Relaxed point defects in CaLu2O4 (Pnma)

Each is one defect in a periodic cell, named by the atoms that it adds and removes. Nearby atoms may have rearranged, and its site needn't be the most stable one. Unless it was free, the lattice is the bulk crystal's, which may come from another functional.

One interstitial Br atom (BrCa12Lu24O48, net moment 1 μB), relaxed in r2SCAN with the lattice free:
85
Lattice="-0.0018 -9.9032 0.0073 9.9381 9.9048 0.067 0.091 19.7979 11.595" pbc="T T T"
O 1.192 -7.448 0.182
O 1.203 -4.19 0.224
O 1.199 -0.855 0.206
O 4.08 -4.139 1.007
O 4.127 -0.846 0.961
O 4.124 2.445 0.951
Ca 2.405 0.908 1.345
Lu 9.121 2.456 1.326
Lu 9.058 5.733 1.257
Lu 9.079 9.041 1.267
Ca 2.29 -2.611 1.434
Lu 5.669 0.792 1.398
Lu 5.656 4.095 1.42
Lu 5.628 7.407 1.42
Ca 2.408 4.118 1.63
O 7.013 9.025 2.036
O 7.015 2.465 2.052
O 7.007 5.754 2.079
O 9.782 7.37 2.469
O 9.553 4.147 2.591
O 9.447 10.665 2.597
O 1.692 2.421 2.992
O 4.819 4.074 3.441
Br 2.313 -0.83 3.547
O 5.062 7.388 3.542
O 5.07 10.688 3.523
O 2.097 5.701 3.8
Ca 7.377 7.32 4.128
Ca 7.44 10.699 4.05
Ca 7.449 13.994 4.118
Lu 0.773 4.028 4.433
Lu 0.558 0.969 4.467
Lu 0.554 7.212 4.461
Lu 4.291 2.419 4.698
Lu 4.2 5.746 4.654
Lu 4.628 9.041 4.839
O 9.192 8.993 4.909
O 2.146 2.393 5.027
O 9.056 12.386 4.977
O 9.088 15.603 4.957
O 6.309 15.64 5.635
O 6.525 9.024 5.733
O 6.291 12.351 5.668
O 3.856 7.422 6.242
O 3.927 10.577 6.299
O 3.85 14.085 6.269
O 0.83 7.362 6.63
O 0.781 4.132 6.673
O 0.741 10.643 6.664
Lu 9.217 18.93 7.12
Lu 9.215 12.356 7.215
Lu 5.858 14.006 7.171
Lu 9.25 15.619 7.203
Lu 5.901 17.25 7.245
Lu 5.913 10.719 7.271
Ca 2.435 12.349 7.355
Ca 2.496 9.026 7.513
Ca 2.513 5.724 7.581
O 7.948 13.997 8.016
O 7.963 17.268 8.027
O 7.98 20.598 8.034
O 5.423 12.366 8.494
O 5.402 15.633 8.499
O 5.445 18.928 8.49
O 0.378 9.018 8.96
O 0.415 12.349 8.962
O 0.406 15.636 8.989
O 2.978 10.671 9.626
O 2.986 14.015 9.569
O 2.978 17.287 9.578
Ca 7.474 15.634 9.944
Ca 7.502 18.934 9.932
Ca 7.475 22.253 9.985
Lu 0.812 10.681 10.213
Lu 0.822 17.297 10.231
Lu 4.288 12.353 10.3
Lu 0.861 13.982 10.266
Lu 4.308 15.64 10.349
Lu 4.322 18.938 10.324
O 5.818 17.274 10.82
O 5.829 20.601 10.796
O 5.808 23.907 10.823
O 8.76 20.593 11.314
O 8.75 23.888 11.309
O 8.745 27.189 11.286
